Computed properties of Ba2SbI (P3m1)

Ba2SbI was derived from Pb2AsI (P3m1; itself a randomly generated crystal) by replacing As by Sb, then replacing Pb by Ba.

Structure relaxed by PBEsol in the program VASP. Also run on that structure: G0W0@PBE (ABINIT). Relaxed separately: the machine-learned potential PET-OMat-S and SCAN (VASP).

Computing times, on virtual CPUs of a shared server
Method | k-points | One run
PBEsol (VASP) | 7×7×3 | not given
SCAN (VASP) | 7×7×3 | not given
B3PW91 (PySCF) | 4×4×2 | 12 min on 1 CPU
G0W0@PBE (ABINIT) | 3×3×2 | not given
PET-OMat-S | n/a | under 1 s on 1 CPU
One run is the wall time to compute the 4-atom cell from scratch, at fixed geometry with those k-points, plus any analysis of its bands, orbitals and charges, which differs between methods.

The G0W0@PBE k-mesh misses a band edge, which was reached by a step of 0.22 eV along the PBEsol bands. Spin-orbit coupling is left out of the properties listed below, though the crystal holds I. The formation energy's elemental references include the I2 molecule.

The crystal is trigonal, P3m1 (No. 156), with a = 5.082 Å, c = 9.056 Å. Its sites are Sb 1b (1/3, 2/3, 0.452); I 1a (0, 0, 0.018); Ba 1c (2/3, 1/3, 0.244), 1a (0, 0, 0.635).

Band gap (eV): PBEsol gives 1.42, G0W0@PBE gives 2.42, SCAN gives 1.77
Formation energy (eV/atom): PBEsol gives −1.390, PET-OMat-S gives −1.401, SCAN gives −1.569
Volume per atom (Å³): PBEsol gives 50.64, PET-OMat-S gives 53.44, SCAN gives 52.79
Bulk modulus (GPa): PET-OMat-S gives 18
Harmonic-mean electron mass (m_e): PBEsol gives 0.714
Highest TO phonon at Γ (cm⁻¹): PBEsol gives 113, PET-OMat-S gives 108

In PBEsol the gap is direct; the valence edge is mainly Sb p; the conduction edge is mainly Ba d.

At 0 K, PBEsol finds almost no stiffness against one strain.